Relaxed structures: Pnma Cr3C(010) on P63/mmc Ru(0001)

1 cell of Cr3C(010) on 4 of Ru(0001), with [001] along [1-100]; the film is strained by +4.6% and +4.1% in the plane and −3.7% along its normal. The learned potential PET-MAD placed the film on the substrate, for up to three pairs of terminations. DFT then relaxed up to 6 Å on each side of the interface, with the rest of the substrate held and the rest of the film rigid, and the same atoms of each slab alone.

The interface (8 C, 24 Cr and 24 Ru atoms), relaxed in r2SCAN+rVV10:
56
Lattice="0 4.6751 0 -5.3983 0 0 0 0 38.4" pbc="T T F"
Ru -5.397 1.557 7.451
Ru -2.698 1.557 7.451
Ru -4.048 3.895 7.451
Ru -1.349 3.895 7.451
Ru -4.049 0.779 9.503
Ru -1.349 0.779 9.503
Ru -2.699 3.117 9.503
Ru 0 3.117 9.503
Ru -2.7 1.557 11.655
Ru -0.001 1.557 11.655
Ru -4.049 3.895 11.655
Ru -1.35 3.895 11.655
Ru -4.054 0.789 13.791
Ru -1.355 0.788 13.79
Ru -5.397 3.13 13.779
Ru -2.698 3.129 13.777
Ru -2.708 1.568 15.927
Ru -0.007 1.573 15.904
Ru -4.031 3.877 15.912
Ru -1.346 3.886 15.897
Ru -4.085 0.74 18.027
Ru -1.351 0.744 18.016
Ru -5.379 3.186 18.067
Ru -2.676 3.153 18.109
Cr -2.834 1.399 19.9
Cr -0.118 1.729 19.909
Cr -3.925 3.672 20.315
Cr -1.242 4.08 20.337
C -2.715 0.076 21.65
C -0.009 3.008 21.657
Cr -4.564 1.097 21.772
Cr -1.819 1.93 21.786
Cr -3.792 3.475 22.868
Cr -1.084 4.273 22.861
Cr -2.964 1.09 23.648
Cr -0.268 1.985 23.649
C -1.269 0.636 24.843
C -3.993 2.398 24.842
Cr -2.179 3.475 24.841
Cr -4.842 4.298 24.843
Cr -2.92 1.102 26.069
Cr -0.253 1.971 26.067
Cr -3.712 3.396 26.779
Cr -1.051 4.268 26.773
C -2.703 0.096 27.988
C -5.397 2.924 27.993
Cr -4.507 1.104 28.062
Cr -1.803 1.91 28.075
Cr -3.738 3.446 29.163
Cr -1.041 4.245 29.166
Cr -2.945 1.074 30.077
Cr -0.239 1.941 30.074
C -1.238 0.512 30.987
C -3.938 2.503 30.989
Cr -2.115 3.407 30.956
Cr -4.818 4.284 30.96

The strained slab of Pnma Cr3C(010) alone (8 C and 24 Cr atoms), relaxed in r2SCAN+rVV10:
32
Lattice="0 4.6751 0 -5.3983 0 0 0 0 25.6" pbc="T T F"
Cr -2.927 0.867 7.177
Cr -0.224 2.187 7.176
Cr -3.771 3.461 7.831
Cr -1.073 4.272 7.831
Cr -4.583 1.129 8.859
Cr -1.887 1.935 8.855
C -2.757 0.085 9.079
C -0.058 2.975 9.078
Cr -3.8 3.422 10.19
Cr -1.089 4.322 10.184
Cr -2.959 1.137 10.928
Cr -0.266 1.93 10.927
C -1.304 0.636 12.16
C -4.028 2.397 12.159
Cr -2.214 3.474 12.158
Cr -4.877 4.297 12.16
Cr -2.955 1.101 13.386
Cr -0.288 1.971 13.385
Cr -3.747 3.395 14.096
Cr -1.086 4.268 14.09
C -2.738 0.095 15.305
C -0.034 2.924 15.31
Cr -4.542 1.104 15.379
Cr -1.838 1.909 15.392
Cr -3.773 3.445 16.481
Cr -1.076 4.244 16.483
Cr -2.98 1.074 17.394
Cr -0.274 1.941 17.391
C -1.273 0.512 18.304
C -3.973 2.503 18.306
Cr -2.15 3.406 18.273
Cr -4.853 4.283 18.277

The interface (8 C, 24 Cr and 24 Ru atoms), relaxed in r2SCAN+rVV10:
56
Lattice="0 4.6751 0 -5.3983 0 0 0 0 38.4" pbc="T T F"
Ru -5.397 1.557 7.293
Ru -2.698 1.557 7.293
Ru -4.048 3.895 7.293
Ru -1.349 3.895 7.293
Ru -4.049 0.779 9.346
Ru -1.349 0.779 9.346
Ru -2.699 3.117 9.346
Ru 0 3.117 9.346
Ru -2.7 1.557 11.497
Ru -0.001 1.557 11.497
Ru -4.049 3.895 11.497
Ru -1.35 3.895 11.497
Ru -4.054 0.772 13.648
Ru -1.349 0.784 13.64
Ru -5.393 3.127 13.614
Ru -2.692 3.133 13.627
Ru -2.719 1.585 15.714
Ru -5.394 1.573 15.772
Ru -4.043 3.859 15.767
Ru -1.316 3.861 15.763
Ru -4.035 0.699 17.845
Ru -1.411 0.78 17.76
Ru -2.625 3.189 17.939
Ru -0.004 3.17 18.001
Cr -0.251 0.942 19.745
Cr -3.043 1.702 19.739
Cr -3.71 3.967 20.399
Cr -1.012 3.331 20.564
C -1.983 0.38 20.879
C -4.667 2.289 20.908
Cr -0.313 0.92 22.043
Cr -2.978 1.761 22.035
Cr -4.859 3.286 22.697
Cr -2.156 4.061 22.687
Cr -4.07 0.892 23.932
C -3.24 2.796 23.94
C -0.548 4.534 23.943
Cr -1.364 1.769 23.963
Cr -4.882 3.241 25.172
Cr -2.215 4.111 25.17
Cr -0.276 0.86 25.881
Cr -3.013 1.732 25.876
C -1.943 0.426 27.117
C -4.645 2.186 27.116
Cr -1.063 3.224 27.057
Cr -3.754 4.057 27.083
Cr -0.307 0.87 28.33
Cr -3.007 1.734 28.332
Cr -4.93 3.212 29.074
Cr -2.221 4.057 29.071
Cr -4.12 0.882 30.304
Cr -1.423 1.719 30.315
C -3.239 2.65 30.281
C -0.537 4.622 30.276
Cr -5.011 3.17 31.167
Cr -2.305 4.1 31.162

The strained slab of Pnma Cr3C(010) alone (8 C and 24 Cr atoms), relaxed in r2SCAN+rVV10:
32
Lattice="0 4.6751 0 -5.3983 0 0 0 0 25.6" pbc="T T F"
Cr -0.336 0.996 7.097
Cr -3.037 1.647 7.098
C -1.975 0.317 8.047
C -4.673 2.329 8.043
Cr -1.066 3.255 7.982
Cr -3.768 4.066 7.989
Cr -0.278 0.908 9.243
Cr -2.966 1.742 9.241
Cr -4.863 3.234 9.974
Cr -2.161 4.082 9.974
Cr -4.087 0.888 11.223
Cr -1.384 1.75 11.248
C -3.228 2.779 11.202
C -0.533 4.532 11.201
Cr -4.872 3.232 12.446
Cr -2.205 4.101 12.444
Cr -3.003 1.723 13.15
Cr -0.266 0.851 13.156
Cr -1.053 3.214 14.331
C -1.933 0.417 14.392
C -4.635 2.176 14.391
Cr -3.744 4.047 14.357
Cr -0.297 0.86 15.604
Cr -2.997 1.724 15.606
Cr -4.919 3.202 16.348
Cr -2.211 4.047 16.346
Cr -4.11 0.872 17.579
Cr -1.413 1.709 17.59
C -3.229 2.64 17.555
C -0.527 4.612 17.55
Cr -5 3.16 18.441
Cr -2.295 4.09 18.436
